Relaxed crystal structures

Au3InSn (Pmmn), relaxed in r2SCAN:
{"group": "Pmmn", "origin": 2, "cell": {"a": 3.899, "b": 5.632, "c": 9.681}, "sites": [["Au", "2a", 0.25, 0.25, 0.1194], ["Au", "4e", 0.25, 0.0026, 0.7027], ["In", "2a", 0.25, 0.25, 0.4531], ["Sn", "2b", 0.25, 0.75, 0.0937]]}

AuInSn (F-43m), relaxed in r2SCAN:
{"group": "F-43m", "cell": {"a": 6.639}, "sites": [["Au", "4a", 0, 0, 0], ["In", "4c", 0.25, 0.25, 0.25], ["Sn", "4d", 0.75, 0.75, 0.75]]}

PtIn (P213), relaxed in r2SCAN:
{"group": "P2_13", "cell": {"a": 5.238}, "sites": [["Pt", "4a", 0.1514, 0.1514, 0.1514], ["In", "4a", 0.8422, 0.8422, 0.8422]]}
